Relaxed surfaces of Se4Sr3Pb (Cmcm)

Miller indices refer to the conventional cell with roughly a = 4.4 Å, b = 49.5 Å, c = 4.4 Å. A slab's termination, or an adsorbate's site, needn't be the most stable one. Unless it was free, the lattice is the bulk crystal's, which may come from another functional.

A (010) slab (2 Pb, 8 Se and 6 Sr atoms), relaxed in r2SCAN+rVV10:
16
Lattice="4.3506 0 0 0 4.4237 0 0 0 37.067" pbc="T T F"
Se 0 3.318 7.686
Pb 2.175 1.106 7.768
Se 2.175 1.106 10.714
Sr 0 3.318 10.677
Se 0 3.318 13.844
Sr 2.175 1.106 13.85
Se 2.175 1.106 16.971
Sr 0 3.318 16.969
Sr 2.175 1.106 20.098
Se 0 3.318 20.096
Se 2.175 1.106 23.223
Sr 0 3.318 23.217
Sr 2.175 1.106 26.39
Se 0 3.318 26.353
Pb 0 3.318 29.299
Se 2.175 1.106 29.381
